Relaxed point defects in Sb2Se2S (R-3m)

Each is one defect in a periodic cell, named by the atoms that it adds and removes. Nearby atoms may have rearranged, and its site needn't be the most stable one. Unless it was free, the lattice is the bulk crystal's, which may come from another functional.

One Se vacancy (S10Sb20Se19, charge +2), loosely relaxed in r2SCAN+rVV10:
49
Lattice="9.9607 -3.4505 0 -3.9843 2.3003 -9.5197 0 13.802 0" pbc="T T T"
S 4.019 2.363 -9.466
S -2.025 5.693 -9.506
S -0.008 9.299 -9.475
S 1.984 12.609 -9.489
S 0.028 2.307 -9.412
Sb 0.046 11.492 -7.896
Sb 4.066 4.534 -7.805
Sb -1.94 8.06 -7.751
Sb 2.038 8.064 -7.776
Sb 1.998 1.16 -7.714
Sb 5.97 1.184 -7.656
Sb 0.008 4.568 -7.71
Sb 5.999 8.063 -7.707
Sb 3.985 11.484 -7.716
Sb -1.936 15.035 -7.681
Se 1.976 10.232 -6.256
Se 5.974 3.443 -6.176
Se 2.031 3.46 -6.198
Se 0.032 6.946 -6.181
Se 4.067 7.01 -6.238
Se -2.029 10.334 -6.232
Se -0.077 13.902 -6.209
Se 3.975 -0.051 -6.098
Se -1.995 3.456 -6.111
Se 5.987 10.342 -6.147
Se -0.054 9.19 -3.35
Se 3.981 9.204 -3.36
Se 0.038 2.282 -3.274
Se 3.972 2.34 -3.28
Se 7.973 2.306 -3.298
Se 2.028 5.744 -3.339
Se 5.961 5.741 -3.315
Se 8.017 9.183 -3.321
Se 1.96 12.614 -3.346
Sb 3.967 11.444 -1.853
Sb 8.017 -2.346 -1.782
Sb 3.954 4.598 -1.801
Sb 7.953 4.586 -1.781
Sb 1.98 8.032 -1.831
Sb -0.016 11.48 -1.838
Sb 5.97 1.146 -1.738
Sb 1.988 1.175 -1.719
Sb -0.004 4.606 -1.687
Sb 5.979 8.033 -1.709
S 9.657 -3.298 -0.217
S 5.959 3.061 -0.205
S 2.341 10.511 -0.228
S 0.021 6.901 -0.012
S 7.912 6.938 0

One Se vacancy (S10Sb20Se19), loosely relaxed in r2SCAN+rVV10:
49
Lattice="9.9607 -3.4505 0 -3.9843 2.3003 -9.5197 0 13.802 0" pbc="T T T"
S 0.038 2.229 -9.464
S 5.988 5.81 -9.489
S -0.031 9.242 -9.475
S 4.011 9.162 -9.468
S -1.958 12.675 -9.488
S -3.898 16.054 -9.453
S -1.966 5.78 -9.439
Sb -2.008 14.981 -7.876
Sb -1.919 8.036 -7.834
Sb 6.021 8.033 -7.839
Sb 2.065 8.086 -7.761
Sb -0.037 11.507 -7.799
Sb 5.977 1.141 -7.693
Sb -0.032 4.606 -7.749
Sb 4.031 4.556 -7.738
Sb 4.076 11.495 -7.654
Sb 1.949 1.156 -7.604
Se 1.972 3.44 -6.159
Se -2.054 3.489 -6.211
Se 5.975 3.455 -6.19
Se 0.002 6.879 -6.228
Se 3.973 6.864 -6.23
Se 2.026 10.251 -6.198
Se -1.924 10.418 -6.229
Se 5.965 10.387 -6.194
Se 0.034 13.788 -6.17
Se 4.062 -0.06 -6.05
Se 6.01 5.721 -3.353
Se -0.038 2.314 -3.317
Se 7.974 2.298 -3.307
Se 3.92 2.355 -3.321
Se 1.985 5.801 -3.337
Se 0.019 9.224 -3.313
Se 4.076 9.207 -3.32
Se 7.94 9.197 -3.322
Se 1.94 12.709 -3.339
Sb 7.648 -2.268 -1.839
Sb 1.931 1.133 -1.818
Sb -0.076 4.55 -1.808
Sb 3.912 4.581 -1.838
Sb 8.003 4.618 -1.751
Sb 5.988 7.989 -1.826
Sb 2.017 8.068 -1.772
Sb 4.352 11.518 -1.788
Sb 0.036 11.566 -1.799
Sb 5.98 1.151 -1.663
S 5.945 3.219 -0.177
S 7.895 0.065 -0.123
S 5.964 10.389 -0.12

One Se vacancy (S10Sb20Se19, charge +1, atomic moments summing to 0.5 μB), loosely relaxed in r2SCAN+rVV10:
49
Lattice="9.9607 -3.4505 0 -3.9843 2.3003 -9.5197 0 13.802 0" pbc="T T T"
S 3.998 2.378 -9.495
S -2.007 5.713 -9.509
S 0.009 9.284 -9.478
S 1.995 12.59 -9.487
S -0.009 2.296 -9.447
Sb 0.028 11.489 -7.856
Sb 4.05 4.553 -7.799
Sb -1.942 8.042 -7.769
Sb 2.04 8.053 -7.797
Sb 6.012 8.051 -7.771
Sb -1.98 15.007 -7.751
Sb 1.985 1.144 -7.702
Sb 5.967 1.17 -7.694
Sb -0.002 4.576 -7.726
Sb 3.996 11.474 -7.749
Se 1.995 3.438 -6.189
Se 5.987 3.451 -6.186
Se 0.028 6.915 -6.202
Se 4.04 6.972 -6.247
Se 1.993 10.248 -6.25
Se -2.013 10.346 -6.238
Se 5.99 10.317 -6.191
Se -0.04 13.868 -6.211
Se 3.99 -0.046 -6.114
Se -2.04 3.441 -6.149
Se -0.02 2.257 -3.274
Se 3.993 2.34 -3.268
Se 7.947 2.283 -3.284
Se 2.014 5.746 -3.346
Se 5.971 5.746 -3.327
Se -0.022 9.192 -3.338
Se 3.978 9.221 -3.312
Se 8.014 9.228 -3.289
Se 2.005 12.614 -3.307
Sb 7.932 -2.303 -1.781
Sb 3.948 4.598 -1.797
Sb 7.95 4.589 -1.782
Sb 1.972 8.03 -1.815
Sb 0.002 11.492 -1.793
Sb 4.045 11.493 -1.805
Sb 5.962 1.096 -1.715
Sb 1.984 1.157 -1.719
Sb -0.026 4.584 -1.725
Sb 5.98 8.043 -1.735
S 5.962 3.138 -0.168
S 2.248 10.467 -0.172
S 9.792 -3.364 -0.147
S 9.945 3.419 -0.008
S 7.943 6.92 0

One Se vacancy (S10Sb20Se19, charge +2), relaxed in HSE06:
49
Lattice="9.9607 -3.4505 0 -3.9843 2.3003 -9.5197 0 13.802 0" pbc="T T T"
S 4.005 2.423 -9.517
S 0.074 9.393 -9.472
S 2.074 12.565 -9.325
S 0.069 2.41 -9.228
Sb 0.126 11.539 -8.02
Sb 4.118 4.493 -7.932
Sb 3.906 11.566 -7.784
Sb 1.914 1.248 -7.68
Sb 0.043 4.45 -7.729
Sb 2.022 8.102 -7.708
Sb -1.978 14.982 -7.654
Sb 5.927 1.102 -7.588
Sb -1.857 8.029 -7.608
Sb 6.045 8.072 -7.615
Se 4.082 7.02 -6.297
Se 2.007 10.327 -6.307
Se 6.019 3.377 -6.223
Se 1.957 3.471 -6.199
Se -2.084 10.236 -6.231
Se -0.077 13.96 -6.237
Se 3.983 -0.042 -6.093
Se -2.033 3.403 -6.135
Se 0.071 7.108 -6.091
Se 6.105 10.212 -6.123
Se 3.796 9.108 -3.437
Se 1.871 12.514 -3.428
Se 0.088 2.196 -3.329
Se 7.9 2.383 -3.256
Se 2.044 5.8 -3.257
Se 8.126 9.07 -3.319
Se -0.07 9.169 -3.295
Se 3.943 2.487 -3.203
Se 5.944 5.738 -3.201
Sb 3.853 11.39 -2.163
Sb 8.128 -2.436 -1.958
Sb 1.976 8.068 -1.843
Sb 0.023 11.461 -1.813
Sb 1.95 1.293 -1.696
Sb 5.998 1.255 -1.732
Sb 7.953 4.594 -1.745
Sb 3.907 4.659 -1.728
Sb -0.034 4.62 -1.599
Sb 6.04 7.952 -1.619
S 9.662 -3.3 -0.304
S 2.51 10.571 -0.307
S 1.859 3.324 -0.151
S 5.968 3.102 -0.138
S 7.824 7.001 -0.074
S 9.896 3.245 -0.041

One Se vacancy (S10Sb20Se19, charge +1, atomic moments summing to 0.5 μB), relaxed in HSE06:
49
Lattice="9.9607 -3.4505 0 -3.9843 2.3003 -9.5197 0 13.802 0" pbc="T T T"
S 0.091 9.389 -9.451
S 2.017 12.578 -9.357
S 0.089 2.329 -9.217
Sb 4.1 4.484 -7.987
Sb 0.154 11.567 -7.98
Sb 2.044 8.112 -7.754
Sb -1.902 15.016 -7.791
Sb 0.024 4.495 -7.694
Sb -1.888 8.026 -7.658
Sb 6.016 8.011 -7.67
Sb 4.034 11.497 -7.657
Sb 5.942 1.065 -7.604
Sb 1.901 1.213 -7.643
Se 6.008 3.376 -6.274
Se 4.071 6.977 -6.318
Se 2.055 10.288 -6.272
Se -2.004 3.438 -6.167
Se 1.916 3.481 -6.191
Se -2.108 10.224 -6.243
Se 6.038 10.195 -6.201
Se -0.012 13.917 -6.217
Se 0.055 7.055 -6.145
Se 4.105 -0.123 -6.006
Se 3.833 9.155 -3.352
Se 1.885 12.513 -3.371
Se -0.012 2.144 -3.289
Se 7.881 2.4 -3.313
Se 3.946 2.52 -3.269
Se 2.069 5.814 -3.295
Se -0.074 9.139 -3.314
Se 8.08 9.154 -3.274
Se 5.968 5.788 -3.216
Sb 7.934 -2.334 -2.044
Sb 3.858 11.409 -2.026
Sb 5.945 1.31 -1.878
Sb 1.927 8.052 -1.883
Sb 7.932 4.598 -1.803
Sb 3.938 4.667 -1.782
Sb 0.008 11.562 -1.735
Sb 1.865 1.202 -1.622
Sb -0.065 4.544 -1.583
Sb 6.017 8.016 -1.531
S 5.957 3.072 -0.186
S 1.819 3.327 -0.16
S 2.438 10.58 -0.207
S -0.041 13.83 -0.207
S 8.014 0.108 -0.038
S 9.886 3.222 -0.034
S 7.842 7.003 -0.021

One Se vacancy (S10Sb20Se19), relaxed in HSE06:
49
Lattice="9.9607 -3.4505 0 -3.9843 2.3003 -9.5197 0 13.802 0" pbc="T T T"
S -1.806 5.967 -9.477
S -3.733 9.47 -9.47
S 4.317 9.209 -9.286
S -0.036 9.378 -9.19
S -1.903 12.588 -9.202
Sb -0.053 4.705 -7.918
Sb 6.096 8.104 -7.884
Sb 1.726 1.207 -7.751
Sb 2.228 8.007 -7.783
Sb 4.016 4.438 -7.717
Sb -1.745 8.233 -7.703
Sb -0.107 11.511 -7.727
Sb -2.094 15.098 -7.72
Sb 5.782 1.131 -7.511
Sb 4.029 11.451 -7.531
Se 2.002 3.408 -6.33
Se 3.94 6.608 -6.288
Se 0.187 6.855 -6.317
Se -2.136 3.603 -6.241
Se -0.236 14.156 -6.156
Se 5.837 3.345 -6.139
Se 2.262 10.012 -6.117
Se -1.705 10.38 -6.06
Se 6.047 10.57 -6.143
Se 4.001 -0.049 -5.989
Se 6.19 5.609 -3.544
Se 4.376 8.976 -3.476
Se 1.776 13.025 -3.423
Se 7.991 2.305 -3.265
Se 3.768 2.488 -3.281
Se -0.043 2.576 -3.314
Se 0.061 9.035 -3.338
Se 8.05 9.041 -3.312
Se 1.876 5.774 -3.136
Sb 6.137 7.772 -2.041
Sb 4.496 11.236 -2.022
Sb 7.521 -2.34 -1.864
Sb 1.788 1.308 -1.896
Sb 8.038 4.592 -1.948
Sb 3.825 4.529 -1.7
Sb -0.187 4.608 -1.725
Sb 1.894 8.043 -1.737
Sb 0.106 11.835 -1.716
Sb 5.811 1.015 -1.578
S 7.65 -0.159 -0.268
S 5.968 10.288 -0.29
S 5.869 3.084 -0.198
S 9.78 10.355 -0.222
S 4.073 -0.12 -0.001

One S vacancy (S11Sb24Se24), relaxed in r2SCAN+D4:
59
Lattice="-11.956 0 0 -1.9927 -8.0533 -9.5823 -9.9633 -21.8589 -9.5823" pbc="T T T"
Sb -11.95 -27.723 -17.462
Sb -19.91 -27.6 -17.426
Sb -15.956 -27.605 -17.414
Se -11.957 -25.372 -15.909
Se -19.93 -25.312 -15.846
Se -15.937 -25.314 -15.843
Se -19.942 -22.999 -12.889
Se -15.954 -23.02 -12.884
Se -11.932 -22.997 -12.912
Se -9.96 -19.608 -12.918
Se -13.897 -19.547 -12.862
Se -15.934 -16.126 -12.9
Se -11.972 -16.116 -12.894
Se -7.955 -16.095 -12.897
Se -18.002 -19.583 -12.846
Sb -11.863 -20.757 -11.373
Sb -13.935 -17.269 -11.389
Sb -7.961 -13.813 -11.368
Sb -20.012 -20.753 -11.336
Sb -15.966 -20.722 -11.277
Sb -17.942 -17.254 -11.345
Sb -9.979 -17.234 -11.274
Sb -15.939 -13.796 -11.316
Sb -11.969 -13.774 -11.328
S -17.887 -21.85 -9.596
S -15.964 -18.446 -9.551
S -11.92 -18.378 -9.579
S -7.977 -18.383 -9.571
S -9.96 -15.02 -9.612
S -5.978 -14.956 -9.582
S -13.952 -14.892 -9.553
S -15.935 -11.53 -9.594
S -11.992 -11.534 -9.586
S -7.948 -11.466 -9.614
S -6.025 -8.063 -9.568
Sb -13.933 -12.678 -7.89
Sb -7.946 -9.19 -7.887
Sb -15.951 -16.099 -7.797
Sb -11.943 -16.138 -7.837
Sb -7.973 -16.116 -7.849
Sb -5.97 -12.658 -7.82
Sb -9.977 -12.644 -7.776
Sb -12.049 -9.155 -7.791
Sb -3.901 -9.159 -7.828
Se -15.957 -13.818 -6.268
Se -11.94 -13.796 -6.27
Se -7.979 -13.786 -6.264
Se -10.015 -10.365 -6.302
Se -5.91 -10.329 -6.318
Se -11.98 -6.915 -6.252
Se -7.958 -6.892 -6.281
Se -3.97 -6.913 -6.275
Se -13.952 -10.305 -6.246
Se -7.975 -4.598 -3.322
Se -3.982 -4.6 -3.318
Se -11.955 -4.54 -3.256
Sb -7.956 -2.307 -1.75
Sb -4.002 -2.312 -1.739
Sb -11.962 -2.189 -1.702

Zr in place of one Sb atom (S10Sb19Se20Zr, charge +1), loosely relaxed in r2SCAN+rVV10:
50
Lattice="9.9607 -3.4505 0 -3.9843 2.3003 -9.5197 0 13.802 0" pbc="T T T"
S 0.152 2.198 -9.392
S 3.813 2.193 -9.384
S 1.965 12.849 -9.404
Zr 1.996 1.15 -7.941
Sb -1.973 8.052 -7.764
Sb 2.018 8.059 -7.762
Sb 6.007 8.051 -7.768
Sb 0.026 11.508 -7.762
Sb 4.01 11.503 -7.76
Sb -1.955 14.959 -7.762
Sb 5.973 1.129 -7.727
Sb 0.039 4.616 -7.736
Sb 3.989 4.596 -7.713
Se 3.938 0.025 -6.291
Se 1.998 3.384 -6.278
Se 0.067 13.834 -6.305
Se -1.986 3.433 -6.188
Se 5.969 3.457 -6.187
Se -0.008 6.9 -6.2
Se 3.974 6.883 -6.192
Se -1.98 10.346 -6.217
Se 2.011 10.359 -6.201
Se 5.968 10.355 -6.223
Se 5.988 -1.142 -3.375
Se 0.043 2.282 -3.289
Se 3.998 2.313 -3.326
Se 7.97 2.304 -3.312
Se 1.927 5.708 -3.291
Se 5.977 5.814 -3.309
Se -0.007 9.2 -3.308
Se 3.99 9.2 -3.339
Se 7.983 9.215 -3.335
Se 1.989 12.649 -3.339
Sb 7.957 -2.313 -1.799
Sb 1.951 1.154 -1.758
Sb 5.966 1.169 -1.812
Sb 5.96 8.013 -1.792
Sb -0.017 11.502 -1.756
Sb 3.963 11.489 -1.832
Sb 3.959 4.587 -1.706
Sb 7.957 4.619 -1.732
Sb 0.018 4.656 -1.736
Sb 1.971 8.075 -1.733
S 0.01 0.015 -0.021
S 2.016 3.461 -0.029
S 5.951 3.456 0
S 0.007 6.923 -0.018
S 3.989 6.905 -0.007
S 7.973 6.887 -0.012
S 1.994 10.33 -0.021

Zr in place of one Sb atom (S10Sb19Se20Zr, charge -1), relaxed in r2SCAN+rVV10:
50
Lattice="9.9607 -3.4505 0 -3.9843 2.3003 -9.5197 0 13.802 0" pbc="T T T"
S 4.022 9.221 -9.465
S 0.227 2.295 -9.382
S -0.082 9.087 -9.391
S 2.002 12.839 -9.387
Zr 2.085 1.188 -8.015
Sb 4.08 11.571 -7.911
Sb 0.062 11.491 -7.802
Sb 0.074 4.568 -7.689
Sb 2.15 8.05 -7.668
Sb -1.799 8.085 -7.732
Sb 6.002 8.096 -7.667
Sb -1.891 15.058 -7.725
Sb 5.665 1.598 -7.419
Sb 4.234 4.17 -7.45
Se 0.102 13.834 -6.412
Se 3.84 0.05 -6.281
Se 2.048 3.306 -6.238
Se -1.901 10.351 -6.203
Se 1.989 10.364 -6.245
Se 6.066 10.442 -6.248
Se -1.723 3.318 -6.104
Se 0.049 6.93 -6.147
Se 4.076 7.105 -6.079
Se 6.037 3.536 -5.642
Se 5.93 -1.124 -3.527
Se 7.977 9.015 -3.456
Se 4.031 9.253 -3.418
Se 0.014 2.254 -3.268
Se 3.782 2.31 -3.333
Se 1.886 5.671 -3.251
Se 5.972 5.778 -3.325
Se 0.023 9.188 -3.293
Se 1.962 12.619 -3.335
Se 8.042 2.28 -3.246
Sb 5.986 8.023 -1.967
Sb 7.871 -2.324 -1.91
Sb 5.914 1.066 -1.891
Sb 3.913 11.444 -1.867
Sb 1.916 1.168 -1.733
Sb 7.921 4.567 -1.667
Sb 0.021 4.671 -1.67
Sb 1.891 8.046 -1.71
Sb -0.03 11.476 -1.745
Sb 3.945 4.473 -1.604
S 7.617 -0.243 -0.331
S 6.006 3.402 -0.096
S 0.05 6.955 -0.104
S 2.03 10.331 -0.139
S 9.784 10.411 -0.081
S 2.102 3.406 -0.002

Zr in place of one Sb atom (S10Sb19Se20Zr, charge +1), relaxed in HSE06:
50
Lattice="9.9607 -3.4505 0 -3.9843 2.3003 -9.5197 0 13.802 0" pbc="T T T"
S 5.946 -0.956 -9.486
S 1.892 5.947 -9.405
S 0.216 2.216 -9.291
S 2.043 12.912 -9.35
S 3.91 2.141 -9.242
Zr 2.02 1.154 -7.937
Sb 6.028 8.069 -7.865
Sb 5.868 1.107 -7.81
Sb 1.97 7.889 -7.807
Sb -1.879 14.964 -7.769
Sb 0.046 4.54 -7.735
Sb -2.003 8.056 -7.716
Sb 0.126 11.481 -7.678
Sb 3.96 11.541 -7.681
Sb 3.984 4.591 -7.613
Se 3.981 -0.015 -6.286
Se 2.028 3.386 -6.266
Se -1.893 10.325 -6.273
Se 5.998 10.327 -6.32
Se 0.046 13.776 -6.337
Se -1.906 3.278 -6.237
Se -0.083 6.868 -6.225
Se 3.87 6.873 -6.237
Se 5.906 3.569 -6.147
Se 2.031 10.538 -6.132
Se 7.949 2.133 -3.48
Se 4.013 2.208 -3.363
Se 5.943 -1.147 -3.348
Se 1.828 5.629 -3.309
Se 5.98 6.006 -3.289
Se -0.08 9.334 -3.261
Se 4.092 9.309 -3.33
Se 2.006 12.583 -3.267
Se 0.128 2.207 -3.235
Se 8.015 9.279 -3.234
Sb 5.993 1.138 -2.026
Sb -0.078 4.669 -1.856
Sb 4.006 11.5 -1.86
Sb 5.946 8.14 -1.839
Sb 8.093 -2.339 -1.687
Sb 2.063 1.2 -1.731
Sb 7.89 4.806 -1.735
Sb 0.05 11.463 -1.73
Sb 3.829 4.676 -1.626
Sb 1.886 8.012 -1.628
S 0.038 6.964 -0.151
S 2.079 3.452 -0.112
S 3.823 6.812 -0.129
S 1.893 10.151 -0.069
S 7.998 6.701 -0.047

Zr in place of one Sb atom (S10Sb19Se20Zr, atomic moments summing to 0.5 μB), relaxed in HSE06:
50
Lattice="9.9607 -3.4505 0 -3.9843 2.3003 -9.5197 0 13.802 0" pbc="T T T"
S 0.186 2.19 -9.361
S 2 12.866 -9.385
S 3.815 2.169 -9.339
Zr 1.999 1.137 -7.97
Sb 5.939 1.111 -7.772
Sb 0.073 4.612 -7.763
Sb -1.961 8.056 -7.795
Sb 2.022 8.076 -7.812
Sb 6.015 8.072 -7.812
Sb 0.044 11.516 -7.767
Sb 4.019 11.553 -7.784
Sb -1.914 14.971 -7.763
Sb 3.978 4.593 -7.707
Se 3.953 0.015 -6.326
Se -1.983 3.398 -6.271
Se 2.005 3.394 -6.326
Se 5.946 3.457 -6.264
Se -0.037 6.903 -6.288
Se 3.979 6.89 -6.271
Se -1.949 10.34 -6.295
Se 2.007 10.37 -6.271
Se 5.973 10.351 -6.305
Se 0.082 13.828 -6.331
Se 6 -1.14 -3.305
Se 4.022 2.29 -3.252
Se 7.949 2.297 -3.266
Se 5.975 5.866 -3.255
Se 3.977 9.227 -3.284
Se 7.979 9.223 -3.254
Se 2.007 12.63 -3.255
Se 0.063 2.243 -3.212
Se 1.883 5.694 -3.241
Se -0.015 9.228 -3.231
Sb 7.963 -2.331 -1.761
Sb 5.98 1.163 -1.816
Sb 5.931 8.011 -1.788
Sb 3.962 11.48 -1.816
Sb 1.949 1.146 -1.728
Sb 7.943 4.631 -1.696
Sb 0.022 4.691 -1.719
Sb 1.938 8.082 -1.678
Sb -0.032 11.482 -1.718
Sb 3.932 4.56 -1.647
S 2.041 3.483 -0.065
S -0.011 6.94 -0.082
S 1.975 10.282 -0.058
S 0.004 0.034 -0.001
S 5.911 3.495 -0.015
S 3.976 6.885 -0.004
S 7.977 6.853 -0.016

Zr in place of one Sb atom (S10Sb19Se20Zr, charge -1), relaxed in HSE06:
50
Lattice="9.9607 -3.4505 0 -3.9843 2.3003 -9.5197 0 13.802 0" pbc="T T T"
S 5.776 -1.079 -9.494
S 0.264 2.314 -9.383
S -0.152 9.035 -9.366
S 4.053 9.266 -9.435
S 2.035 12.808 -9.357
Zr 2.058 1.147 -8.04
Sb 4.106 11.674 -7.964
Sb 0.047 11.434 -7.773
Sb -1.883 15.021 -7.771
Sb 0.131 4.514 -7.725
Sb -1.774 8.113 -7.701
Sb 2.119 8.101 -7.652
Sb 5.935 8.176 -7.709
Sb 4.275 4.133 -7.4
Sb 5.722 1.644 -7.347
Se 0.095 13.796 -6.452
Se 3.866 0.12 -6.3
Se 2.07 3.277 -6.277
Se 1.893 10.324 -6.252
Se 6.127 10.458 -6.302
Se -1.629 3.263 -6.174
Se 0.06 6.916 -6.185
Se -1.925 10.338 -6.239
Se 4.071 7.218 -6.113
Se 5.958 3.522 -5.537
Se 5.989 -1.128 -3.48
Se 4.113 9.298 -3.451
Se 7.978 9.039 -3.44
Se 3.739 2.249 -3.298
Se 5.979 5.82 -3.315
Se -0.027 9.203 -3.257
Se 1.994 12.565 -3.332
Se 0.01 2.25 -3.198
Se 8.029 2.307 -3.19
Se 1.815 5.611 -3.216
Sb 5.998 8.076 -2.025
Sb 7.892 -2.299 -1.891
Sb 3.887 11.411 -1.895
Sb 5.963 1.03 -1.849
Sb -0.013 11.433 -1.769
Sb 1.925 1.189 -1.726
Sb 7.825 4.603 -1.663
Sb 1.831 8.043 -1.711
Sb 3.912 4.416 -1.591
Sb 0.02 4.731 -1.616
S 7.613 -0.239 -0.298
S 5.968 3.398 -0.174
S 0.086 6.999 -0.153
S 2.013 10.29 -0.236
S 2.147 3.342 -0.063

As in place of one Se atom (AsS10Sb20Se19, charge -1), loosely relaxed in r2SCAN+rVV10:
50
Lattice="9.9607 -3.4505 0 -3.9843 2.3003 -9.5197 0 13.802 0" pbc="T T T"
S -3.894 2.271 -9.458
S -0.016 2.324 -9.514
S 4 9.202 -9.515
S 2.003 12.631 -9.5
S 2.007 5.853 -9.43
S -2.073 12.611 -9.45
Sb 2.003 1.14 -7.782
Sb 5.99 1.156 -7.796
Sb 0.017 4.583 -7.785
Sb 3.994 4.613 -7.776
Sb 2.035 8.005 -7.754
Sb 6.036 8.072 -7.763
Sb 3.994 11.506 -7.758
Sb -1.993 14.968 -7.811
Sb -1.957 8.055 -7.732
Sb 0.072 11.526 -7.734
Se 3.988 0.025 -6.218
Se -1.99 3.444 -6.212
Se 1.974 3.435 -6.219
Se 5.979 3.454 -6.206
Se -0.007 6.896 -6.188
Se 3.944 6.853 -6.183
Se -1.973 10.345 -6.185
Se 2.021 10.41 -6.173
Se 5.985 10.357 -6.192
Se 0.05 13.784 -6.198
As 5.97 -1.149 -3.434
Se -0.002 2.309 -3.333
Se 3.972 2.292 -3.342
Se 7.978 2.302 -3.325
Se 2 5.756 -3.288
Se 5.976 5.757 -3.308
Se 0.008 9.208 -3.293
Se 3.999 9.193 -3.321
Se 7.973 9.19 -3.332
Se 2.002 12.667 -3.326
Sb 7.877 -2.263 -1.876
Sb 5.94 1.069 -1.888
Sb 4.03 11.546 -1.874
Sb 1.963 1.148 -1.748
Sb -0.03 4.592 -1.733
Sb 3.971 4.604 -1.741
Sb 7.944 4.593 -1.738
Sb 1.989 8.061 -1.718
Sb 5.969 8.058 -1.737
Sb -0.008 11.499 -1.729
S 7.991 -0.01 -0.004
S 9.953 3.45 -0.002
S 1.99 3.454 -0.016
S 3.989 6.881 -0.024

As in place of one Se atom (AsS10Sb20Se19, charge +1), loosely relaxed in r2SCAN+rVV10:
50
Lattice="9.9607 -3.4505 0 -3.9843 2.3003 -9.5197 0 13.802 0" pbc="T T T"
S 3.907 9.34 -9.493
S 4.131 2.32 -9.362
S 1.965 12.616 -9.401
S 1.701 5.596 -9.259
Sb 1.961 1.16 -7.854
Sb 4.025 4.516 -7.803
Sb -1.965 8.062 -7.754
Sb 3.972 11.48 -7.85
Sb 0.104 11.562 -7.782
Sb -1.984 14.989 -7.771
Sb 5.989 7.986 -7.678
Sb 2.028 8.079 -7.693
Sb 5.876 1.121 -7.599
Sb 0.1 4.668 -7.633
Se 6.019 10.222 -6.27
Se 3.855 0.092 -6.216
Se 5.93 3.439 -6.181
Se 2.038 3.468 -6.193
Se 4.049 6.965 -6.181
Se -2.058 10.284 -6.194
Se 1.991 10.366 -6.194
Se 0.053 13.801 -6.231
Se 0.067 6.939 -6.119
Se 7.518 -0.233 -5.712
As 6.187 -1.032 -3.788
Se 0.116 2.258 -3.39
Se 8.012 9.236 -3.383
Se 4.006 2.267 -3.344
Se 7.964 2.424 -3.345
Se 2.037 5.77 -3.276
Se 6.03 5.811 -3.296
Se -0.079 9.133 -3.285
Se 3.909 9.213 -3.315
Se 1.955 12.612 -3.31
Sb 7.997 -2.202 -2.132
Sb 6.022 1.078 -2.043
Sb 7.939 4.633 -1.84
Sb 1.969 7.99 -1.771
Sb 3.885 11.503 -1.825
Sb 2.015 1.126 -1.669
Sb 3.949 4.553 -1.678
Sb 5.938 8.061 -1.714
Sb -0.068 11.606 -1.709
Sb 0.048 4.581 -1.644
S 2.004 3.468 -0.122
S 2.237 10.631 -0.106
S 3.933 0.016 -0.012
S 0.088 6.734 -0.025
S 4 6.877 -0.031
S 0.033 13.719 -0.022

As in place of one Se atom (AsS10Sb20Se19, atomic moments summing to 0.7 μB), relaxed in r2SCAN+rVV10:
50
Lattice="9.9607 -3.4505 0 -3.9843 2.3003 -9.5197 0 13.802 0" pbc="T T T"
S -3.899 2.276 -9.467
S -0.009 2.311 -9.499
S -1.982 5.757 -9.518
S -2.074 12.614 -9.473
S 2.033 12.651 -9.504
S 2.014 5.849 -9.425
Sb 2.001 1.148 -7.775
Sb 5.991 1.155 -7.794
Sb 0.023 4.583 -7.784
Sb 4.001 4.608 -7.767
Sb 2.025 8.008 -7.764
Sb 6.033 8.067 -7.769
Sb 3.987 11.508 -7.767
Sb -1.989 14.954 -7.787
Sb -1.956 8.055 -7.73
Sb 0.053 11.518 -7.737
Se 3.99 0.018 -6.209
Se -1.997 3.434 -6.218
Se 1.985 3.434 -6.21
Se 5.993 3.453 -6.2
Se 3.951 6.847 -6.188
Se -0.011 6.893 -6.194
Se 5.978 10.339 -6.195
Se -1.958 10.36 -6.184
Se 1.998 10.418 -6.183
Se 0.051 13.793 -6.188
As 5.986 -1.144 -3.418
Se 0.009 2.291 -3.336
Se 3.999 2.296 -3.332
Se 7.996 2.294 -3.318
Se 2.002 5.742 -3.299
Se 5.986 5.765 -3.315
Se 0.02 9.203 -3.294
Se 3.998 9.202 -3.324
Se 7.979 9.207 -3.336
Se 2.028 12.663 -3.316
Sb 7.913 -2.266 -1.86
Sb 5.976 1.072 -1.857
Sb 4.053 11.541 -1.86
Sb 1.987 1.143 -1.746
Sb 0 4.588 -1.739
Sb 3.986 4.603 -1.75
Sb 7.965 4.596 -1.736
Sb 1.998 8.055 -1.73
Sb 5.988 8.057 -1.749
Sb 0.003 11.495 -1.735
S 7.985 -0.038 -0.013
S 9.952 3.431 -0.012
S 4.004 6.904 -0.016
S 7.983 6.9 -0.001

One interstitial H atom (HS10Sb20Se20, charge +1), loosely relaxed in r2SCAN+rVV10:
51
Lattice="9.9607 -3.4505 0 -3.9843 2.3003 -9.5197 0 13.802 0" pbc="T T T"
S -0.02 2.417 -9.505
S 4.017 2.368 -9.478
S 2.001 12.619 -9.508
S 5.971 5.844 -9.431
Sb 5.978 1.177 -7.78
Sb 0.008 4.574 -7.75
Sb 5.998 7.974 -7.832
Sb 0.005 11.522 -7.83
Sb 4.004 11.533 -7.801
Sb 2.007 1.164 -7.748
Sb 4.033 4.563 -7.748
Sb -1.937 8.054 -7.728
Sb 2.036 8.09 -7.7
Sb -1.951 14.986 -7.724
Se 3.939 0.031 -6.203
Se 1.995 3.428 -6.196
Se -1.991 3.452 -6.193
Se 6.01 3.46 -6.192
Se 0.027 6.946 -6.174
Se 3.999 6.928 -6.205
Se -2.016 10.333 -6.236
Se 2 10.319 -6.229
Se 6.006 10.405 -6.209
Se -0.003 13.854 -6.197
H 5.955 11.542 -4.622
Se 5.958 -1.246 -3.435
Se -0.014 2.363 -3.299
Se 3.999 2.384 -3.279
Se 7.968 2.377 -3.294
Se 1.992 5.747 -3.343
Se 5.96 5.782 -3.331
Se 3.961 9.223 -3.325
Se 8.025 9.244 -3.316
Se -0.017 9.256 -3.339
Se 1.997 12.643 -3.341
Sb 7.985 -2.321 -1.766
Sb -0.028 4.599 -1.763
Sb 3.927 4.659 -1.795
Sb 7.957 4.676 -1.807
Sb 1.974 8.083 -1.758
Sb 0 11.523 -1.77
Sb 3.923 11.475 -1.817
Sb 1.998 1.181 -1.706
Sb 5.947 1.317 -1.663
Sb 5.97 8.068 -1.715
S 5.991 3.297 -0.125
S 9.926 -3.392 -0.035
S 1.972 3.411 -0.021
S 3.994 7.004 -0.006
S 7.955 6.96 -0.013
S 2.028 10.311 -0.043
